Relaxed point defects in Sm3IrIn5 (P321)

Each is one defect in a periodic cell, named by the atoms that it adds and removes. Nearby atoms may have rearranged, and its site needn't be the most stable one. Unless it was free, the lattice is the bulk crystal's, which may come from another functional.

One In vacancy (In29Ir6Sm18), relaxed in r2SCAN:
53
Lattice="8.3427 0 -7.5163 -4.1713 7.225 -7.5163 4.1713 7.225 7.5163" pbc="T T T"
In 4.199 7.241 -12.765
Sm 5.821 4.734 -11.257
Sm 1.28 7.202 -11.274
Sm 5.364 10.058 -11.293
In 4.174 7.236 -9.685
In 6.699 2.276 -9.161
In 2.892 4.686 -9.195
In -1.332 7.387 -9.195
In 6.964 7.51 -9.161
In 2.622 9.604 -9.214
In 7.057 11.919 -9.214
Sm 5.546 4.804 -7.479
Sm 1.359 7.188 -7.486
Sm 5.389 9.881 -7.481
In 6.95 2.396 -6.006
In 6.943 7.234 -6.006
In 2.701 4.834 -5.914
In -1.366 7.147 -5.914
In 2.782 9.671 -5.773
In 6.919 12.024 -5.773
Ir 8.343 4.817 -5.701
Ir 0 4.817 -5.468
Ir 4.171 12.042 -5.378
In 4.182 2.49 -5.177
In 4.171 7.193 -5.249
In -0.076 9.602 -5.177
In 8.408 9.583 -5.177
Sm 6.029 4.776 -3.777
Sm 9.464 6.841 -3.777
Sm 5.598 9.741 -3.757
Sm 1.465 11.957 -3.757
Sm 1.332 2.675 -3.74
Sm 1.189 7.042 -3.74
Ir 4.184 2.368 -2.403
Ir 8.301 9.643 -2.403
Ir 0.029 9.664 -2.403
In 4.18 7.217 -2.169
In 4.171 12.042 -2.144
In 7.006 7.377 -1.697
In 2.612 9.603 -1.678
In 3.022 4.664 -1.645
In 0 4.817 -1.57
Sm 1.409 2.401 0.037
Sm 5.862 4.843 0.035
Sm 9.605 6.952 0.035
Sm 1.388 7.245 0.037
Sm 5.545 9.679 0.03
Sm 1.438 12.033 0.03
In 2.793 4.821 1.51
In 2.836 9.694 1.602
In 6.984 7.205 1.743
In 4.143 7.241 2.268
In 4.16 7.221 5.347
